Relaxed structures from a DFT study of the aqueous cleavage of the Si-N bond of SiH(NH2)2-NHSiH3 (a cluster model of hydrogen-rich nitride or polysilazane) by water (helped by H3PO4); 3 further explicit waters

They can include metastable forms and fragments. Learned potentials proposed many of the starting structures.

The reactants' complex (20 H, 3 N, 8 O, 1 P and 2 Si atoms, singlet), relaxed in B3LYP-D4 in a continuum of water:
34
pbc="F F F"
N 1.785 -0.517 -0.992
Si 0.267 -0.977 -1.643
N -0.809 -0.853 -0.17
N -0.232 0.122 -2.835
Si -1.185 -0.137 -4.269
O -0.325 -2.229 2.294
O -0.393 1.494 1.235
P 0.953 2.2 1.361
O 1.856 1.388 2.4
O 1.708 2.091 -0.047
O 0.941 3.632 1.773
O -2.207 2.382 -0.644
O -1.357 0.048 3.32
O 2.149 -1.208 1.904
H 2.578 -0.525 -1.638
H 2.067 -0.938 -0.097
H 0.072 -2.357 -2.121
H -1.805 -0.908 -0.416
H -0.666 0.063 0.337
H 0.061 1.09 -2.675
H -0.449 0.307 -5.478
H -1.465 -1.589 -4.35
H -2.465 0.613 -4.206
H -0.782 -1.49 2.776
H -0.557 -3.05 2.753
H -0.64 -1.584 0.552
H 1.946 0.404 2.22
H 1.739 1.161 -0.427
H -2.023 1.81 -1.403
H -1.547 2.105 0.034
H -2.323 0.128 3.308
H -1.039 0.636 2.587
H 2.838 -1.626 2.442
H 1.307 -1.685 2.117

The products' complex (20 H, 3 N, 8 O, 1 P and 2 Si atoms, singlet), relaxed in B3LYP-D4 in a continuum of water:
34
pbc="F F F"
N -1.489 -3.328 0.084
Si -1.939 -1.468 -0.391
N -2.483 0.355 -0.907
N 1.383 -0.781 1.391
Si 1.945 -0.552 3.032
O -1.447 1.489 2.032
O 0.575 0.928 -2.131
P 0.902 2.063 -1.006
O -0.415 2.275 -0.311
O 1.559 3.235 -1.67
O 1.967 1.395 -0.044
O 2.985 2.62 -3.927
O -0.643 -1.472 -1.42
O -1.712 -1.063 1.195
H -0.554 -3.418 0.497
H -2.152 -3.715 0.763
H -3.256 -1.953 -0.859
H -3.324 0.647 -0.398
H -1.763 1.087 -0.744
H 1.857 -1.528 0.875
H 1.756 -1.741 3.904
H 3.39 -0.225 2.977
H 1.182 0.584 3.602
H -0.958 1.841 1.244
H -1.699 -0.117 1.498
H -2.727 0.393 -1.902
H -0.812 1.509 2.763
H 1.295 0.797 -2.772
H 2.498 2.863 -3.101
H 0.373 -0.95 1.32
H -1.511 -3.945 -0.735
H -0.272 -0.619 -1.732
H 1.676 0.563 0.488
H 3.815 2.231 -3.613

An intermediate (20 H, 3 N, 8 O, 1 P and 2 Si atoms, singlet), relaxed in B3LYP-D4 in a continuum of water:
34
pbc="F F F"
N 0.92 -1.089 -1.898
Si 0.139 -1.085 -0.094
N -0.739 -0.946 1.649
N -1.331 0.064 -0.855
Si -2.651 -0.842 -1.651
O 0.4 1.859 -2.417
O 1.059 0.357 0.183
P 1.167 1.71 0.966
O 1.19 2.862 -0.005
O 0.101 1.767 2.044
O 2.615 1.629 1.648
O 2.909 -0.88 2.503
O 1.453 -2.032 0.557
O -2.436 1.933 1.159
H 0.483 -1.766 -2.53
H 1.908 -1.35 -1.829
H -0.705 -2.286 -0.432
H -0.347 -1.643 2.287
H -1.75 -1.109 1.625
H -1.738 0.686 -0.128
H -3.328 -1.654 -0.62
H -3.598 0.132 -2.241
H -2.059 -1.684 -2.71
H 0.704 2.313 -1.588
H 2.792 0.72 2.035
H -0.579 -0.015 2.074
H 0.047 2.557 -2.987
H 0.89 -0.167 -2.355
H -0.887 0.733 -1.512
H 3.817 -1.214 2.457
H 1.255 -2.977 0.623
H 2.41 -1.364 1.789
H -1.513 1.992 1.522
H -2.595 2.787 0.732

An intermediate (20 H, 3 N, 8 O, 1 P and 2 Si atoms, singlet), relaxed in B3LYP-D4 in a continuum of water:
34
pbc="F F F"
N -1.738 1.937 -0.762
Si -1.11 0.731 0.688
N -0.657 -0.545 2.097
N 0.362 1.615 0.823
Si 1.755 1.607 1.857
O 1.827 -2.014 1.482
O -1.302 -0.534 -0.389
P -0.541 -1.619 -1.26
O 0.946 -1.504 -1.01
O -0.874 -1.192 -2.762
O -1.175 -2.955 -1.014
O -0.013 1.318 -3.094
O 2.355 0.516 -2.085
O -2.343 -2.923 1.483
H -1.799 2.919 -0.474
H -1.147 1.891 -1.61
H -2.335 1.076 1.439
H -0.698 -0.138 3.036
H 0.261 -1.016 2.004
H 0.921 1.172 -2.786
H 2.905 0.873 1.266
H 1.428 0.987 3.161
H 2.183 3.012 2.072
H -0.577 -0.26 -2.979
H 2.694 -1.595 1.587
H 2.747 1.046 -1.376
H 1.884 -0.232 -1.629
H -1.933 -3.005 0.586
H -2.681 1.66 -1.053
H 0.05 1.702 -3.981
H 1.576 -1.858 0.535
H 0.45 2.357 0.126
H -1.353 -1.311 2.065
H -2.068 -3.72 1.958

An intermediate (20 H, 3 N, 8 O, 1 P and 2 Si atoms, singlet), relaxed in B3LYP-D4 in a continuum of water:
34
pbc="F F F"
N -1.139 -1.798 -2.671
Si -1.439 -1.467 -0.713
N -1.755 -1.304 1.221
N -2.178 0.085 -1.028
Si -3.237 0.593 -2.32
O 0.247 1.704 -1.5
O 1.397 -0.374 1.513
P 0.908 0.989 1.969
O 1.341 2.09 0.891
O -0.563 1.068 2.263
O 1.704 1.467 3.257
O 4.324 1.22 3.059
O 0.199 -1.555 -0.539
O 4.039 -0.719 1.171
H -1.984 -2.002 -3.215
H -0.554 -2.637 -2.752
H -2.248 -2.706 -0.712
H -1.34 -2.098 1.72
H -2.758 -1.326 1.433
H -2.402 0.598 -0.172
H -4.297 -0.409 -2.605
H -3.859 1.871 -1.908
H -2.466 0.791 -3.573
H -0.058 2.539 -1.889
H 4.733 2.017 2.688
H -1.367 -0.439 1.658
H 0.933 1.951 -0.015
H -0.631 -1.052 -3.158
H -0.57 1.171 -1.366
H 2.708 1.403 3.189
H 0.63 -1.151 0.263
H 4.267 -0.442 0.271
H 3.05 -0.62 1.232
H 4.364 0.542 2.335

An intermediate (20 H, 3 N, 8 O, 1 P and 2 Si atoms, singlet), relaxed in B3LYP-D4 in a continuum of water:
34
pbc="F F F"
N 1.008 3.018 1.885
Si 0.604 1.273 0.934
N -1.099 1.673 0.99
N 1.658 1.721 -0.364
Si 2.082 0.763 -1.739
O -1.288 -1.589 -2.805
O 0.916 -2.342 1.505
P -0.011 -1.77 0.498
O 0.032 -2.605 -0.838
O -1.541 -1.871 0.934
O 0.252 -0.301 0.105
O -3.27 -0.847 -1.095
O -2.199 -0.154 2.774
O 2.567 -3.529 -1.744
H 2.003 3.084 2.12
H 0.773 3.865 1.355
H 1.152 0.61 2.138
H -1.38 2.643 1.13
H -1.665 1.271 0.243
H -2.754 -1.171 -0.327
H 0.938 0.44 -2.63
H 2.754 -0.514 -1.389
H 3.044 1.575 -2.532
H -0.797 -0.815 -3.126
H -1.797 -1.278 1.72
H -1.677 -0.216 3.589
H -1.813 0.619 2.266
H 2.087 2.644 -0.343
H 0.5 3.077 2.773
H -3.363 0.107 -0.949
H -0.472 -2.205 -1.635
H -2.059 -1.22 -2.302
H 1.695 -3.221 -1.423
H 3.119 -2.733 -1.716

An intermediate (20 H, 3 N, 8 O, 1 P and 2 Si atoms, singlet), relaxed in B3LYP-D4 in a continuum of water:
34
pbc="F F F"
N 0.197 -0.464 -2.397
Si -0.225 -0.748 -0.507
N -0.401 -1.11 1.41
N -1.814 0.094 -0.601
Si -3.26 -0.786 -0.952
O -1.615 2.36 -2.229
O 0.781 0.613 -0.134
P 0.609 2 0.607
O 0.367 3.066 -0.57
O -0.588 1.928 1.52
O 1.927 2.394 1.223
O 3.307 0.808 2.823
O 1.562 -1.721 -0.446
O 2.582 -1.608 1.948
H -0.514 -0.874 -3.01
H 1.093 -0.886 -2.66
H -0.739 -2.116 -0.846
H 0.453 -1.472 1.851
H -1.151 -1.779 1.604
H -1.927 0.783 0.151
H -3.566 -1.877 0.018
H -4.413 0.151 -0.954
H -3.144 -1.409 -2.295
H -0.403 2.862 -1.175
H 2.765 1.423 2.247
H -0.634 -0.231 1.892
H -2.426 2.88 -2.12
H 0.26 0.531 -2.636
H -1.783 1.506 -1.742
H 2.998 0.966 3.727
H 1.462 -2.671 -0.62
H 2.888 -0.723 2.295
H 3.289 -2.239 2.151
H 2.063 -1.652 0.429

An intermediate (20 H, 3 N, 8 O, 1 P and 2 Si atoms, singlet), relaxed in B3LYP-D4 in a continuum of water:
34
pbc="F F F"
N 1.903 -1.242 -1.047
Si 0.281 -0.929 0.156
N -0.598 -2.138 -1.171
N -1.226 -0.735 1.095
Si -1.601 -1.614 2.508
O -1.772 2.952 1.098
O -0.194 0.391 -0.97
P 0.32 1.733 -1.525
O 0.676 1.708 -2.973
O -0.806 2.81 -1.3
O 1.554 2.139 -0.618
O 0.112 1.976 2.76
O 1.302 0.243 1.072
O 0.62 -0.938 -3.755
H 2.306 -2.166 -0.87
H 1.69 -1.192 -2.054
H 0.745 -2.125 0.953
H -1.611 -2.075 -1.05
H -0.391 -1.907 -2.151
H 0.523 1.271 2.191
H -2.913 -1.151 3.038
H -1.702 -3.083 2.267
H -0.604 -1.465 3.612
H -1.168 2.877 -0.349
H -1.953 3.869 1.356
H 2.066 -0.16 1.508
H 1.049 -1.077 -4.612
H 0.645 0.037 -3.6
H 2.648 -0.563 -0.868
H -0.265 1.505 3.518
H 1.626 1.483 0.159
H -1.814 0.071 0.892
H -0.345 -3.12 -1.027
H -1.1 2.617 1.754

An intermediate (20 H, 3 N, 8 O, 1 P and 2 Si atoms, singlet), relaxed in B3LYP-D4 in a continuum of water:
34
pbc="F F F"
N 0.668 -1.806 -0.997
Si -1.037 -1.232 -0.586
N -0.813 -2.102 1.134
N -1.065 -0.243 -2.294
Si -2.535 0.786 -2.535
O 0.639 2.885 1.045
O 2.403 -0.204 0.125
P 2.553 -0.152 1.664
O 1.272 -0.655 2.35
O 3.811 -0.818 2.164
O 2.72 1.42 2.043
O 1.106 1.561 -1.412
O -1.363 0.213 0.106
O -0.772 0.959 2.568
H 0.859 -2.764 -0.679
H 0.898 -1.789 -1.996
H -2.082 -2.167 -1.03
H -0.652 -3.113 1.074
H -1.646 -1.982 1.722
H -0.237 0.387 -2.263
H -3.668 0.121 -1.863
H -2.773 0.86 -3.993
H -2.252 2.12 -1.981
H 1.986 1.99 1.691
H -1.299 0.807 3.365
H -0.006 -1.678 1.656
H -0.029 2.366 1.536
H -1.266 0.414 1.075
H 1.714 2.039 -1.995
H 0.036 0.359 2.621
H 1.418 -1.175 -0.503
H 1.681 0.965 -0.856
H -0.928 -0.871 -3.096
H 0.655 2.503 0.14

An intermediate (20 H, 3 N, 8 O, 1 P and 2 Si atoms, singlet), relaxed in B3LYP-D4 in a continuum of water:
34
pbc="F F F"
N -0.537 2.501 3.056
Si 0.139 0.926 2.047
N -1.43 0.183 2.152
N 0.885 -0.68 1.113
Si 2.597 -0.55 0.581
O -3.164 1.303 0.215
O 0.029 1.19 -1.696
P -0.833 0.011 -2.076
O -0.631 -0.368 -3.609
O -0.65 -1.207 -1.192
O -2.369 0.426 -2.132
O 1.238 -3.025 -1.797
O 1.687 -1.56 -4.045
O 0.494 1.922 0.782
H -0.802 2.278 4.022
H -1.35 2.946 2.616
H 1.174 0.761 3.09
H -2.025 0.422 2.945
H -2.552 0.898 0.889
H 0.288 -0.915 0.283
H 3.211 -1.894 0.649
H 2.603 -0.033 -0.799
H 3.294 0.372 1.502
H -2.712 0.759 -1.243
H 2.444 -0.975 -3.889
H 0.267 -0.777 -3.809
H 1.652 -2.16 -3.254
H 0.78 -1.475 1.755
H 0.19 3.221 3.114
H 0.817 -3.878 -1.983
H -4.051 0.995 0.46
H 0.494 -2.412 -1.554
H -1.518 -0.814 1.964
H 0.342 1.61 -0.158

An intermediate (20 H, 3 N, 8 O, 1 P and 2 Si atoms, singlet), relaxed in B3LYP-D4 in a continuum of water:
34
pbc="F F F"
N 0.738 -0.458 -1.225
Si -0.959 -0.92 -1.178
N -1.104 -0.707 -3.148
N -2.167 0.284 -0.92
Si -3.116 0.626 0.487
O 2.839 3.493 -1.426
O 2.485 2.25 2.06
P 1.158 1.771 1.582
O 0.074 2.837 2.119
O 1.038 1.886 -0.005
O 0.722 0.374 1.989
O 0.265 -3.408 1.483
O 2.38 -1.791 2.01
O -0.839 -1.185 0.685
H 1.19 -0.382 -2.137
H 1.352 -1.002 -0.616
H -1.327 -2.343 -1.326
H -0.869 0.231 -3.495
H -2.057 -0.906 -3.473
H -2.453 0.829 -1.733
H -2.333 1.252 1.586
H -4.161 1.594 0.069
H -3.778 -0.578 1.047
H 3.646 3.522 -0.891
H 2.221 2.937 -0.902
H -0.49 -1.362 -3.643
H -0.847 2.577 1.939
H 0.914 0.989 -0.506
H 0.477 -4.018 0.759
H 1.118 -2.948 1.702
H 2.801 -1.87 2.879
H 1.855 -0.952 2.049
H -0.266 -0.521 1.214
H -0.506 -2.101 0.963
